Relaxed structures from a DFT study of these cases:
- an O vacancy with added 2 F near the interface of amorphous SiO2 on amorphous InGaZnO4
- an O vacancy near the interface of amorphous SiO2 on amorphous InGaZnO4

They can include metastable forms and reference structures, such as a clean host or a free molecule. Learned potentials proposed many of the starting structures, and made any amorphous part.

A periodic cell (F2Ga20In20O149Si35Zn20), relaxed in r2SCAN:
246
Lattice="11 0 0 0 11 0 0 0 26.3236" pbc="T T T"
Si 9.314 10.084 0.138
O 4.758 10.297 0.055
O 7.622 9.974 0.188
O 6.733 1.898 0.394
O 9.764 0.553 0.48
O 1.544 7.478 0.509
Zn 8.844 2.157 0.618
O 4.658 3.746 0.576
Zn 0.451 5.779 0.595
Ga 6.281 0.166 0.73
O 2.167 2.508 0.731
O 2.106 10.438 0.802
In 5.405 5.796 0.916
O 9.542 6.018 0.99
O 6.644 7.466 1.146
O 9.991 9.032 1.199
In 8.628 7.555 1.911
Ga 0.915 8.705 1.908
Zn 3 3.88 1.98
In 1.896 1 2.192
O 9.04 3.239 2.197
O 1.063 4.729 2.198
O 6.059 10.782 2.489
O 4.309 5.402 2.668
Zn 4.623 9.368 2.693
O 2.712 8.447 2.822
Ga 10.691 3.608 2.868
O 10.957 7.459 3.084
O 0.734 10.235 3.132
O 6.007 2.836 3.154
O 0.449 2.008 3.323
O 3.515 10.92 3.313
O 3.141 2.528 3.43
Zn 7.863 2.476 3.486
Zn 3.666 6.985 3.737
O 8.161 8.534 3.684
Ga 5.564 4.505 3.772
O 7.027 5.623 3.905
Zn 0.799 5.897 3.92
Zn 7.403 10.275 3.863
In 5.039 1.197 3.994
Ga 2.251 9.836 4.144
O 8.56 0.809 4.229
O 5.142 8.208 4.243
O 10.368 4.513 4.509
In 10.645 0.596 4.651
In 9.966 8.173 4.787
O 2.429 6.124 4.927
Zn 6.834 7.389 4.878
Ga 2.558 2.2 5.158
O 6.16 10.874 5.272
O 1.757 0.545 5.376
O 4.776 4.575 5.434
In 8.406 4.924 5.373
O 7.298 3.132 5.564
O 2.657 8.994 5.693
O 10.591 9.828 5.77
O 4.264 1.884 5.894
O 8.609 6.941 5.855
Zn 5.029 9.296 5.955
O 0.205 6.985 6.083
O 10.117 1.833 6.312
O 1.872 3.55 6.256
Zn 10.874 3.626 6.337
Ga 3.167 4.968 6.274
In 7.931 1.215 6.351
Ga 1.907 7.51 6.505
Ga 5.635 3.485 6.712
O 6.217 7.913 6.919
In 1.979 10.465 7.236
O 9.454 4.752 7.281
O 3.04 6.378 7.433
Ga 10.005 6.61 7.479
O 8.166 10.473 7.461
Ga 4.498 0.94 7.631
O 6.128 1.803 7.586
O 6.596 4.889 7.637
Zn 10.035 9.803 7.64
O 4.247 10.118 7.556
O 4.008 3.886 7.878
Ga 7.515 8.798 7.874
O 2.735 1.243 8.149
O 1.579 8.598 8.162
Zn 5.655 6.575 8.336
O 9.216 8.097 8.28
Zn 10.354 1.631 8.36
O 8.481 2.192 8.429
Ga 2.397 3.008 8.419
O 0.312 10.966 8.472
Ga 7.961 4 8.576
O 0.557 3.229 8.706
O 0.374 6.144 8.745
Ga 6.8 1.446 9.37
In 2.296 6.951 9.387
O 4.369 7.603 9.474
Ga 10.781 4.66 9.605
O 6.838 9.053 9.584
O 5.011 0.696 9.661
In 4.753 9.591 9.719
Zn 4.834 4.085 9.818
O 6.616 3.273 9.905
O 8.95 4.855 9.9
Zn 0.923 9.642 9.987
O 3.129 3.007 10.208
O 6.288 6.064 10.412
O 3.489 5.544 10.564
O 2.84 10.095 10.727
O 7.618 0.656 10.812
In 8.355 9.64 10.864
O 10.313 10.304 10.88
In 3.163 1.104 10.976
O 1.38 7.975 11.073
Ga 7.931 5.784 11.189
O 0.516 4.927 11.286
Ga 4.794 6.712 11.301
O 9.737 2.423 11.351
Zn 2.349 4.249 11.471
O 8.986 7.211 11.653
In 7.715 2.589 11.778
Ga 10.593 0.856 11.895
O 1.294 1.556 11.934
O 4.738 8.486 12.016
O 5.705 2.481 12.347
In 0.141 6.867 12.327
Zn 10.462 3.797 12.508
O 7.684 4.572 12.563
In 2.68 8.896 12.71
O 7.534 9.446 12.774
O 3.604 1.092 13.067
O 4.659 5.725 13.064
O 2.614 4.119 13.367
O 2.228 6.805 13.352
O 9.869 10.951 13.429
Si 5.104 1.527 13.549
Zn 8.468 7.863 13.472
Ga 5.724 9.183 13.496
O 5.917 0.113 13.685
Zn 7.884 0.156 13.733
O 10.376 5.434 13.677
O 10.355 8.296 13.696
O 1.316 10.059 13.752
O 10.778 2.455 13.918
In 6.03 4.199 13.897
Si 3.196 5.591 13.855
In 1.913 2.097 13.957
O 8.158 2.073 14.032
Si 10.789 9.785 14.162
O 6.604 7.705 14.326
O 4.065 9.181 14.508
O 5.12 2.541 14.784
Si 9.485 2.42 14.918
Si 10.553 4.973 15.204
F 0.956 4.206 15.318
O 9.377 3.921 15.547
O 6.5 5.273 15.534
O 3.481 5.633 15.454
F 8.554 6.891 15.533
Si 6.941 6.776 15.622
O 10.314 9.898 15.729
O 2.134 1.955 15.924
Si 4.014 9.656 16.077
O 9.77 1.429 16.151
O 10.796 6.065 16.342
O 5.353 10.535 16.31
O 2.704 10.48 16.496
O 7.868 10.75 16.497
Si 9.487 10.924 16.663
Si 3.541 5.152 17.01
O 6.546 7.473 17.011
Si 2.455 0.97 17.117
O 4.263 3.728 17.085
O 4.105 8.427 17.114
Si 6.475 0.181 17.254
O 6.258 1.783 17.371
O 2.033 5.166 17.62
Si 0.513 5.714 17.745
Si 4.908 2.526 17.929
Si 5.186 7.518 17.892
O 3.763 1.383 18.009
O 4.46 6.089 17.977
O 1.244 0.927 18.186
O 9.908 10.75 18.206
O 10.604 4.632 18.548
O 0.503 7.15 18.471
O 6.445 10.565 18.755
Si 10.912 0.722 19.041
O 10.089 2.105 19.255
O 5.681 8.109 19.328
O 5.336 3.119 19.389
O 2.596 8.167 19.738
Si 10.346 3.606 19.769
Si 1.153 7.449 19.894
Si 5.861 9.625 19.923
O 3.111 4.027 20.403
O 4.359 10.016 20.41
O 0.294 0.071 20.466
Si 4.694 3.884 20.644
O 0.652 3.528 20.709
O 9.109 4.119 20.709
O 1.352 6.054 20.668
O 0.184 8.439 20.717
O 5.228 5.406 20.865
Si 3.346 8.9 20.979
Si 1.784 4.574 21.117
O 6.755 9.756 21.259
Si 0.631 9.828 21.429
O 4.072 7.718 21.841
O 2.207 9.695 21.814
O 4.963 3.043 22.001
Si 5.028 6.434 22.1
Si 8.828 3.98 22.295
O 6.513 6.962 22.419
O 7.532 3.066 22.559
O 1.97 4.661 22.711
O 6.059 0.843 22.817
O 10.821 9.976 22.797
Si 6.74 10.372 22.78
O 8.93 8.083 22.86
Si 6.094 2.44 22.978
O 10.159 3.42 23.018
O 8.577 5.436 23.038
O 8.306 10.632 23.147
Si 7.886 6.914 23.229
O 4.407 5.572 23.358
Si 9.434 9.526 23.448
O 6.06 9.381 23.84
Si 2.954 5.054 23.912
O 5.748 2.857 24.51
Si 10.583 3.434 24.587
O 2.37 6.348 24.713
O 0.759 2.353 24.818
O 2.997 3.703 24.82
O 7.598 6.953 24.835
O 9.696 9.43 25.029
O 3.007 0.925 25.125
O 2.835 9.084 25.073
O 10.917 4.928 25.174
O 9.153 3.163 25.344
Si 2.264 2.37 25.437
In 8.712 5.269 25.618
In 6.184 8.463 25.642
Si 2.751 7.574 25.706
Si 3.158 10.475 25.892
Si 5.948 3.208 26.076
O 4.304 7.281 26.19
O 6.872 4.556 26.267

A periodic cell (F2Ga20In20O149Si35Zn20), relaxed in r2SCAN:
246
Lattice="11 0 0 0 11 0 0 0 26.3236" pbc="T T T"
O 6.898 4.546 0.022
O 4.799 10.303 0.029
O 7.662 9.973 0.135
Si 9.357 10.08 0.052
O 9.806 0.55 0.391
O 6.758 1.895 0.467
O 1.571 7.503 0.532
Zn 8.879 2.132 0.631
O 4.664 3.761 0.597
Zn 0.485 5.804 0.566
Ga 6.321 0.149 0.733
O 2.192 2.527 0.73
O 2.159 10.453 0.833
In 5.428 5.814 0.948
O 9.582 6.052 0.984
O 10.036 9.042 1.13
O 6.664 7.489 1.152
In 8.662 7.59 1.895
Ga 0.935 8.741 1.914
Zn 3.024 3.897 1.989
In 1.944 1.033 2.205
O 9.061 3.284 2.152
O 1.101 4.771 2.182
O 6.073 10.776 2.491
O 4.306 5.439 2.69
Zn 4.642 9.391 2.728
Ga 10.709 3.657 2.829
O 2.725 8.479 2.852
O 10.961 7.526 3.104
O 5.991 2.87 3.157
O 0.744 10.262 3.162
O 0.453 2.044 3.272
O 3.155 2.531 3.437
O 3.546 10.944 3.365
Zn 7.861 2.575 3.454
O 8.166 8.565 3.65
Ga 5.566 4.538 3.793
Zn 3.679 7.015 3.772
Zn 7.473 10.33 3.825
O 7.019 5.671 3.885
Zn 0.829 5.953 3.878
In 5.065 1.232 4.044
O 8.562 0.906 4.167
Ga 2.269 9.868 4.167
O 5.138 8.253 4.295
O 10.353 4.618 4.426
In 10.645 0.646 4.611
In 9.956 8.226 4.811
Zn 6.855 7.448 4.859
O 2.408 6.199 4.972
Ga 2.551 2.211 5.171
O 6.259 10.919 5.282
O 1.719 0.563 5.419
O 4.777 4.603 5.444
In 8.4 4.978 5.362
O 7.313 3.188 5.541
O 2.605 9.063 5.741
O 10.125 9.994 5.777
O 4.224 1.845 5.942
O 8.597 6.983 5.85
Zn 5.103 9.386 5.981
O 1.817 3.619 6.112
O 10.156 1.928 6.229
Zn 10.879 3.729 6.202
O 0.21 7.136 6.158
In 7.967 1.247 6.3
Ga 3.138 4.967 6.277
Ga 1.947 7.552 6.543
Ga 5.625 3.53 6.76
O 6.219 7.989 6.946
O 9.508 4.802 7.232
In 2.073 10.544 7.307
O 3.169 6.453 7.432
Ga 10.004 6.664 7.514
O 6.176 1.869 7.559
O 4.261 10.162 7.576
O 6.587 4.921 7.665
Zn 9.921 9.968 7.715
Ga 4.575 0.978 7.751
O 3.946 3.962 7.794
O 7.921 10.67 7.829
Zn 5.333 6.532 8.048
Ga 7.463 8.82 8.025
Zn 10.531 1.786 8.242
O 1.659 8.655 8.244
O 8.626 2.207 8.323
O 9.213 8.197 8.254
O 0.34 0.043 8.403
O 2.825 1.313 8.382
Ga 7.985 3.974 8.541
Ga 2.551 3.116 8.63
O 0.395 6.196 8.782
O 0.712 3.311 8.857
Ga 7.107 1.187 9.208
In 2.3 7.007 9.447
O 4.454 7.527 9.525
O 5.19 0.636 9.66
Ga 10.804 4.722 9.682
O 8.954 4.98 9.78
O 6.859 8.892 9.763
In 4.811 9.549 9.804
O 6.858 3.077 9.857
Zn 0.944 9.637 9.97
O 3.35 3.147 10.388
Zn 5.214 3.846 10.517
O 2.885 10.146 10.73
O 7.751 0.502 10.823
O 6.127 5.669 10.835
O 10.329 10.279 10.795
O 3.199 5.772 10.861
In 3.202 1.146 10.957
Ga 7.946 5.762 11.143
In 8.41 9.453 11.059
O 1.38 8.05 11.169
O 9.815 2.482 11.283
O 0.392 4.975 11.435
Ga 4.708 6.721 11.393
Zn 2.262 4.272 11.601
O 8.885 7.27 11.583
Ga 10.607 0.878 11.713
In 7.797 2.411 11.72
O 1.312 1.583 11.889
O 4.712 8.539 12.034
O 5.758 2.759 12.217
O 8.049 4.444 12.475
In 0.314 6.865 12.507
Zn 10.128 3.984 12.597
In 2.647 9 12.724
O 3.66 1.464 13.047
O 7.503 9.307 13.011
O 4.644 5.719 13.228
O 9.848 0.061 13.29
O 5.944 0.357 13.48
Si 5.187 1.824 13.47
O 2.429 4.226 13.524
O 2.26 6.907 13.545
Zn 8.553 7.612 13.509
Ga 5.605 9.427 13.487
O 10.365 8.414 13.593
O 1.279 10.254 13.667
Zn 7.894 0.095 13.814
In 6.356 4.495 13.833
In 1.812 2.123 13.918
O 10.13 5.725 13.86
O 8.19 2.028 13.964
O 10.768 2.791 14.029
Si 3.172 5.615 14.001
Si 10.764 9.916 14.043
O 3.844 9.686 14.399
O 7.376 6.216 14.527
O 5.43 2.853 14.688
O 5.746 8.208 14.818
Si 9.423 2.524 14.905
Si 9.923 5.295 15.399
O 8.971 3.984 15.486
Si 6.85 7.368 15.545
O 3.447 5.6 15.603
O 10.326 10.05 15.61
F 8.132 8.339 15.661
O 2.201 2.077 15.873
Si 4.001 9.817 16.024
O 9.782 1.56 16.145
O 0.36 5.061 16.087
O 5.338 10.73 16.231
F 9.273 6.358 16.373
O 7.887 10.863 16.42
Si 9.508 0.027 16.587
O 2.72 10.591 16.639
O 6.365 6.918 16.997
O 4.205 8.532 16.998
Si 2.466 1.127 17.119
O 4.72 3.894 17.129
Si 3.607 5.047 17.116
Si 6.5 0.232 17.212
O 6.368 1.825 17.426
Si 0.721 5.18 17.652
O 2.205 4.548 17.765
Si 5.083 7.476 17.844
O 3.776 1.592 17.979
Si 5.048 2.58 17.992
O 4.141 6.204 18.113
O 0.747 6.741 18.134
O 9.964 10.761 18.099
O 1.218 1.155 18.156
O 10.612 4.4 18.537
O 6.443 10.537 18.675
Si 10.934 0.705 18.999
O 5.716 8.093 19.213
O 10.015 1.974 19.412
O 5.405 3.02 19.512
O 2.626 8.056 19.519
Si 1.216 7.257 19.589
Si 10.327 3.489 19.841
Si 5.831 9.601 19.837
O 0.177 8.277 20.314
O 4.301 9.942 20.274
O 0.384 10.914 20.318
O 3.13 3.883 20.508
O 1.408 5.949 20.513
Si 4.713 3.782 20.738
O 9.105 4.08 20.747
O 0.651 3.452 20.756
Si 3.326 8.766 20.802
O 5.251 5.306 20.874
Si 1.789 4.511 21.117
Si 0.598 9.59 21.195
O 6.677 9.75 21.201
O 4.084 7.629 21.683
O 2.144 9.438 21.666
O 4.973 2.983 22.113
Si 5.023 6.374 22.062
Si 8.821 3.912 22.331
O 6.498 6.904 22.404
O 7.558 2.953 22.584
O 10.774 9.726 22.555
O 1.918 4.734 22.708
Si 6.728 10.306 22.745
O 6.058 0.773 22.897
O 8.902 7.965 22.852
O 10.172 3.384 23.036
O 8.313 10.539 23.042
Si 6.121 2.369 23.056
O 8.521 5.345 23.09
Si 7.843 6.83 23.248
O 4.376 5.573 23.341
Si 9.431 9.425 23.353
O 6.081 9.286 23.796
Si 2.927 5.069 23.908
O 5.802 2.826 24.579
Si 10.594 3.418 24.604
O 2.37 6.354 24.742
O 0.771 2.338 24.833
O 2.995 3.704 24.794
O 7.564 6.9 24.853
O 9.748 9.443 24.932
O 3.027 0.931 25.132
O 2.852 9.095 25.087
O 10.931 4.914 25.18
Si 2.28 2.375 25.439
O 9.161 3.154 25.357
In 6.191 8.454 25.637
In 8.723 5.247 25.654
Si 2.77 7.585 25.722
Si 3.19 10.485 25.902
Si 5.973 3.202 26.142
O 4.321 7.284 26.199

A periodic cell (F2Ga20In20O149Si35Zn20), relaxed in r2SCAN:
246
Lattice="11 0 0 0 11 0 0 0 26.3236" pbc="T T T"
O 6.882 4.55 0.015
Si 9.326 10.076 0.112
O 4.758 10.299 0.059
O 7.633 9.972 0.167
O 9.773 0.552 0.426
O 6.726 1.894 0.403
O 1.548 7.485 0.526
Zn 8.846 2.144 0.628
O 4.639 3.762 0.574
Zn 0.465 5.785 0.598
Ga 6.289 0.16 0.726
O 2.164 2.517 0.73
O 2.108 10.446 0.812
In 5.409 5.804 0.947
O 9.562 6.026 1.01
O 6.664 7.464 1.166
O 10.002 9.041 1.192
In 8.654 7.563 1.937
Ga 0.919 8.723 1.92
Zn 2.994 3.892 1.99
In 1.903 1.019 2.201
O 9.038 3.241 2.187
O 1.067 4.746 2.208
O 6.068 10.78 2.483
O 4.302 5.413 2.685
Zn 4.625 9.382 2.699
O 2.704 8.463 2.834
Ga 10.677 3.636 2.874
O 5.997 2.852 3.137
O 10.952 7.485 3.104
O 0.742 10.26 3.139
O 0.446 2.035 3.315
O 3.523 10.935 3.315
O 3.14 2.541 3.441
Zn 7.865 2.516 3.507
Zn 3.658 6.999 3.749
O 8.167 8.544 3.696
Ga 5.563 4.514 3.782
O 7.022 5.633 3.933
Zn 0.799 5.917 3.928
Zn 7.413 10.288 3.857
In 5.047 1.212 3.995
O 8.573 0.817 4.22
O 5.133 8.221 4.238
Ga 2.258 9.857 4.154
O 10.338 4.563 4.498
In 10.659 0.613 4.639
In 9.966 8.181 4.822
Zn 6.828 7.409 4.87
O 2.424 6.148 4.95
Ga 2.57 2.228 5.178
O 6.159 10.877 5.259
O 1.774 0.568 5.385
O 4.77 4.576 5.442
O 7.318 3.111 5.507
In 8.355 4.958 5.466
O 2.663 9.017 5.705
O 10.582 9.857 5.775
O 4.277 1.909 5.907
O 8.598 6.984 5.895
Zn 5.018 9.319 5.95
O 0.217 7.018 6.129
In 7.968 1.225 6.334
O 10.157 1.875 6.283
O 1.881 3.581 6.27
Zn 10.89 3.682 6.278
Ga 3.176 4.99 6.295
Ga 1.926 7.535 6.531
Ga 5.645 3.471 6.698
O 6.195 7.914 6.901
O 9.518 4.779 7.293
In 2 10.502 7.251
O 6.69 4.864 7.517
O 3.072 6.406 7.455
Ga 10.043 6.633 7.539
O 8.149 10.486 7.472
O 6.162 1.792 7.555
Zn 10.033 9.849 7.646
O 4.242 10.149 7.556
Ga 4.511 0.967 7.654
Ga 7.515 8.787 7.837
O 4.043 3.917 7.914
O 2.755 1.293 8.185
O 1.605 8.628 8.188
Zn 10.422 1.699 8.313
Zn 5.64 6.583 8.308
O 9.228 8.136 8.297
O 8.533 2.201 8.388
O 0.325 0.005 8.462
Ga 2.437 3.058 8.498
Ga 7.984 4 8.576
O 0.603 3.264 8.804
O 0.393 6.173 8.819
Ga 6.859 1.413 9.316
In 2.322 6.984 9.427
O 4.383 7.645 9.511
O 6.829 9.01 9.553
O 5.052 0.711 9.656
Ga 10.774 4.689 9.676
In 4.755 9.624 9.726
Zn 4.9 4.155 9.85
O 6.658 3.224 9.853
O 8.936 4.887 9.902
Zn 0.97 9.666 9.978
O 6.172 5.863 10.194
O 3.175 3.072 10.29
O 7.709 0.638 10.748
O 3.447 5.629 10.651
O 2.841 10.165 10.719
In 8.403 9.583 10.759
O 10.346 10.289 10.87
In 3.199 1.154 11.014
O 1.401 8.019 11.112
Ga 7.834 5.863 11.156
Ga 4.874 6.756 11.318
O 9.774 2.461 11.412
O 0.475 4.963 11.385
Zn 2.347 4.316 11.547
O 9.053 7.272 11.489
In 7.725 2.584 11.704
Ga 10.602 0.86 11.819
O 1.29 1.565 11.994
O 4.694 8.559 12.052
O 5.704 2.464 12.285
In 0.104 6.918 12.318
F 6.642 6.934 12.378
O 7.683 4.537 12.47
Zn 10.405 3.862 12.6
In 2.683 8.895 12.725
O 7.511 9.531 12.665
O 3.614 1.14 13.117
O 4.505 5.697 13.105
Zn 8.417 7.932 13.284
O 9.938 0.046 13.424
Si 5.133 1.574 13.548
O 2.393 4.172 13.493
O 2.12 6.851 13.453
Ga 5.765 9.248 13.489
Zn 7.926 0.203 13.615
O 5.947 0.166 13.71
O 10.059 5.574 13.7
O 10.29 8.35 13.695
In 5.998 4.283 13.751
O 1.338 10.049 13.786
Si 3.072 5.615 13.93
In 1.875 2.085 13.98
O 8.212 2.086 13.995
Si 10.793 9.829 14.148
O 10.822 2.781 14.165
O 4.136 9.181 14.544
O 5.184 2.638 14.741
O 6.942 8.1 14.682
Si 9.435 2.512 14.975
Si 9.826 5.329 15.247
O 6.494 5.449 15.333
O 3.402 5.647 15.527
O 9.044 3.988 15.611
Si 6.958 6.875 15.705
O 10.332 9.966 15.714
F 8.751 6.581 15.792
O 2.13 2.035 15.955
Si 4.087 9.701 16.093
O 9.734 1.504 16.197
O 0.094 5.612 16.154
O 5.386 10.629 16.313
O 2.767 10.527 16.506
O 7.904 10.736 16.566
Si 9.508 10.971 16.668
Si 3.593 5.098 17.04
Si 2.494 1.021 17.122
O 4.489 3.778 17.065
O 4.257 8.474 17.127
O 6.643 7.313 17.202
Si 6.518 0.188 17.292
O 6.352 1.794 17.431
O 2.109 4.852 17.67
Si 0.618 5.461 17.677
Si 5 2.543 17.95
O 3.807 1.454 17.991
O 4.386 6.122 18.028
Si 5.212 7.497 17.973
O 1.296 0.965 18.208
O 9.982 10.739 18.187
O 0.621 6.971 18.268
O 10.585 4.54 18.516
O 6.419 10.539 18.776
Si 10.959 0.708 19.043
O 10.091 2.054 19.292
O 5.367 3.098 19.435
O 5.687 8.085 19.409
O 2.614 8.11 19.632
Si 1.169 7.38 19.724
Si 10.342 3.559 19.787
Si 5.837 9.623 19.962
O 3.124 4.004 20.441
O 4.316 9.981 20.41
O 0.333 0.035 20.454
O 0.16 8.398 20.474
O 1.34 6.022 20.571
O 0.659 3.511 20.708
Si 4.705 3.846 20.685
O 9.108 4.092 20.71
O 5.261 5.36 20.886
Si 3.32 8.818 20.92
Si 1.782 4.572 21.108
Si 0.597 9.717 21.331
O 6.721 9.782 21.293
O 4.038 7.645 21.791
O 2.15 9.54 21.763
O 4.955 3 22.037
Si 5.018 6.398 22.104
Si 8.818 3.95 22.298
O 6.483 6.958 22.44
O 7.534 3.015 22.546
O 1.936 4.728 22.7
O 10.783 9.833 22.696
Si 6.73 10.358 22.827
O 6.051 0.825 22.912
O 8.894 8.033 22.862
Si 6.098 2.425 23.019
O 10.155 3.409 23.021
O 8.537 5.399 23.029
Si 7.854 6.87 23.246
O 8.305 10.597 23.163
O 4.392 5.549 23.361
Si 9.42 9.469 23.434
Si 2.932 5.056 23.916
O 6.053 9.345 23.862
O 5.77 2.902 24.532
Si 10.57 3.426 24.595
O 2.372 6.344 24.739
O 0.743 2.34 24.826
O 2.972 3.688 24.792
O 7.582 6.91 24.852
O 9.724 9.405 25.01
O 3.001 0.922 25.127
O 2.836 9.083 25.084
O 10.91 4.918 25.184
O 9.136 3.158 25.346
Si 2.251 2.364 25.438
In 8.71 5.254 25.664
Si 2.755 7.576 25.725
In 6.189 8.447 25.668
Si 3.158 10.476 25.902
Si 5.946 3.216 26.109
O 4.308 7.284 26.211

A periodic cell (F2Ga20In20O149Si35Zn20, charge +1, net moment 1 μB), relaxed in r2SCAN:
246
Lattice="11 0 0 0 11 0 0 0 26.3236" pbc="T T T"
O 6.849 4.541 0.007
Si 9.277 10.12 0.136
O 7.583 9.99 0.216
O 6.662 1.902 0.408
O 4.584 10.316 0.374
O 9.714 0.578 0.543
O 4.594 3.781 0.565
Zn 0.459 5.801 0.604
O 1.536 7.486 0.552
Zn 8.775 2.178 0.681
O 2.04 2.58 0.722
Ga 6.246 0.172 0.774
O 1.867 10.444 0.793
In 5.414 5.807 0.94
O 9.571 6.001 1.118
O 6.759 7.406 1.169
O 9.965 9.046 1.173
Zn 2.946 3.967 1.926
Ga 0.819 8.839 1.878
In 8.703 7.572 2.071
In 1.708 1.091 2.155
O 9.031 3.213 2.277
O 1.029 4.827 2.28
Zn 4.464 9.527 2.467
O 6.074 10.931 2.569
O 4.291 5.481 2.676
O 2.476 8.559 2.843
Ga 10.621 3.751 2.965
O 3.383 0.03 3.161
O 6.027 3.018 3.158
O 10.764 7.604 3.184
O 0.602 10.409 3.158
O 3.117 2.625 3.332
O 0.482 2.2 3.518
Zn 7.845 2.601 3.642
Zn 3.506 7.078 3.588
In 4.912 1.365 3.766
Ga 5.559 4.654 3.811
O 8.084 8.645 3.826
O 7.067 5.75 4.002
Zn 0.681 6.051 3.962
O 4.988 8.323 3.952
Ga 2.163 9.988 4.141
Zn 7.228 10.39 4.092
O 8.475 0.872 4.394
O 10.214 4.705 4.572
In 10.617 0.679 4.708
Zn 6.615 7.522 4.666
O 2.363 6.262 4.914
Ga 2.465 2.345 5.04
In 9.888 8.337 4.958
O 5.677 10.972 5.312
O 1.844 0.634 5.369
O 4.82 4.827 5.483
O 7.304 3.232 5.623
O 4.303 2.203 5.704
In 8.252 5.159 5.662
O 2.68 9.093 5.662
Zn 4.765 9.195 5.813
O 10.816 9.913 5.846
O 1.849 3.688 6.157
Ga 3.131 5.065 6.21
O 0.194 7.084 6.165
Zn 10.862 3.794 6.292
O 8.587 7.221 6.266
O 10.191 1.958 6.356
In 8.056 1.378 6.491
Ga 1.919 7.617 6.493
O 6.072 7.895 6.622
Ga 5.586 3.55 6.697
Ga 4.668 0.793 6.927
O 8.224 10.311 6.954
In 2.022 10.562 7.28
O 9.501 4.867 7.391
O 3.146 6.496 7.38
Ga 7.582 8.642 7.522
O 6.104 1.767 7.585
O 6.653 4.947 7.604
Ga 10.092 6.746 7.648
O 4.284 10.097 7.556
Zn 10.05 9.969 7.673
O 3.034 1.291 7.946
O 4.046 4.015 7.887
Zn 5.326 6.614 7.956
O 1.631 8.65 8.174
Zn 10.46 1.775 8.397
O 0.376 0.089 8.501
O 8.521 2.226 8.456
Ga 2.569 2.961 8.459
O 9.325 8.269 8.505
O 0.72 3.271 8.747
Ga 7.967 4.043 8.654
O 0.446 6.176 8.839
O 6.882 9.042 9.215
Ga 6.608 1.494 9.387
In 2.363 6.989 9.408
O 4.447 7.552 9.451
Ga 10.853 4.657 9.649
In 4.836 9.562 9.616
O 6.627 3.287 9.91
Zn 4.894 4.197 9.855
O 9.012 4.781 10.004
Zn 0.997 9.607 9.992
O 5.177 0.554 10.095
O 3.245 2.949 10.25
In 8.523 9.1 10.517
O 7.753 0.64 10.627
O 3.487 5.533 10.585
O 6.331 5.952 10.581
O 2.872 10.051 10.666
O 10.31 10.18 10.777
In 3.254 1.033 11.025
O 1.434 7.937 11.111
O 0.566 4.854 11.349
Ga 7.98 5.714 11.319
Ga 4.833 6.66 11.332
O 9.785 2.288 11.368
Zn 2.419 4.179 11.513
O 9.089 7.17 11.587
Ga 10.65 0.691 11.806
In 7.788 2.545 11.847
O 1.324 1.475 11.962
O 4.736 8.398 12.018
O 5.77 2.42 12.348
O 7.484 9.364 12.313
In 0.224 6.802 12.382
Zn 10.599 3.67 12.544
O 7.725 4.487 12.664
In 2.763 8.851 12.728
O 3.667 1.017 13.104
O 4.6 5.598 13.082
O 2.226 6.775 13.395
Zn 8.558 8.092 13.38
Ga 5.871 9.117 13.386
O 10.03 10.898 13.391
Si 5.195 1.419 13.541
O 2.48 4.082 13.452
O 6.041 0.036 13.554
O 10.229 5.397 13.648
Zn 8.02 10.981 13.642
O 10.462 8.252 13.739
O 1.444 10.018 13.788
In 5.978 4.11 13.881
Si 3.15 5.529 13.895
O 8.283 1.923 13.976
In 1.949 1.95 13.994
O 10.887 2.606 14.109
O 6.742 7.428 14.064
Si 10.909 9.754 14.2
O 4.289 9.165 14.513
O 5.198 2.411 14.794
F 8.032 9.437 14.824
Si 9.508 2.378 14.954
Si 9.869 5.23 15.185
O 9.119 3.872 15.54
O 6.47 5.173 15.529
O 3.465 5.61 15.479
F 8.7 6.465 15.55
Si 6.874 6.673 15.475
O 10.497 9.934 15.762
O 2.166 2.144 15.965
Si 4.218 9.771 16.04
O 9.827 1.411 16.192
O 0.057 5.607 16.161
O 5.569 10.616 16.32
O 2.908 10.668 16.319
O 6.567 7.488 16.809
Si 9.641 10.893 16.755
O 8.052 10.756 16.945
Si 3.64 5.138 17.024
Si 2.602 1.087 17.08
O 4.49 3.791 17.069
O 4.2 8.581 17.135
Si 6.596 0.241 17.398
O 6.436 1.859 17.441
O 2.149 4.985 17.658
Si 0.61 5.467 17.679
Si 5.266 7.59 17.817
Si 5.069 2.582 17.946
O 4.501 6.182 17.925
O 3.918 1.455 17.957
O 1.457 0.985 18.209
O 10.255 10.634 18.221
O 0.492 6.958 18.304
O 10.662 4.451 18.504
O 6.316 10.701 18.905
Si 0.149 0.672 19.065
O 5.833 8.135 19.238
O 10.21 1.974 19.295
O 5.373 3.145 19.44
O 2.529 8.016 19.652
Si 10.422 3.484 19.785
Si 1.045 7.37 19.757
Si 5.8 9.614 19.959
O 3.169 4.225 20.445
O 4.25 9.855 20.372
O 0.557 0.049 20.49
O 0.09 8.441 20.503
O 1.159 6.022 20.633
O 0.733 3.469 20.729
Si 4.727 3.894 20.692
O 9.15 3.991 20.672
Si 3.276 8.703 20.922
O 5.433 5.333 20.966
Si 1.77 4.62 21.128
Si 0.625 9.714 21.374
O 6.609 9.708 21.353
O 4.043 7.542 21.755
O 2.144 9.389 21.849
O 4.885 2.993 22.027
Si 8.796 3.936 22.248
Si 5.068 6.367 22.152
O 7.481 3.045 22.524
O 6.465 7.035 22.572
O 1.935 4.76 22.723
O 10.766 9.919 22.706
Si 6.667 10.363 22.849
O 6.003 0.836 22.887
O 8.545 5.424 22.886
O 8.917 8.068 22.878
Si 6.051 2.435 22.993
O 10.1 3.4 23.04
O 8.252 10.612 23.133
Si 7.91 6.869 23.229
O 4.416 5.517 23.401
Si 9.4 9.528 23.424
Si 2.944 5.045 23.932
O 6.002 9.449 23.997
O 5.73 2.9 24.518
Si 10.524 3.424 24.603
O 0.696 2.327 24.805
O 2.949 3.661 24.789
O 2.413 6.319 24.801
O 7.691 6.88 24.855
O 9.669 9.508 25.014
O 2.83 9.085 25.146
O 2.961 0.917 25.216
O 10.879 4.914 25.209
Si 2.192 2.368 25.435
O 9.108 3.162 25.393
In 6.308 8.377 25.67
In 8.715 5.252 25.765
Si 2.763 7.57 25.77
Si 3.047 10.47 25.991
Si 5.895 3.22 26.088
O 4.328 7.324 26.271
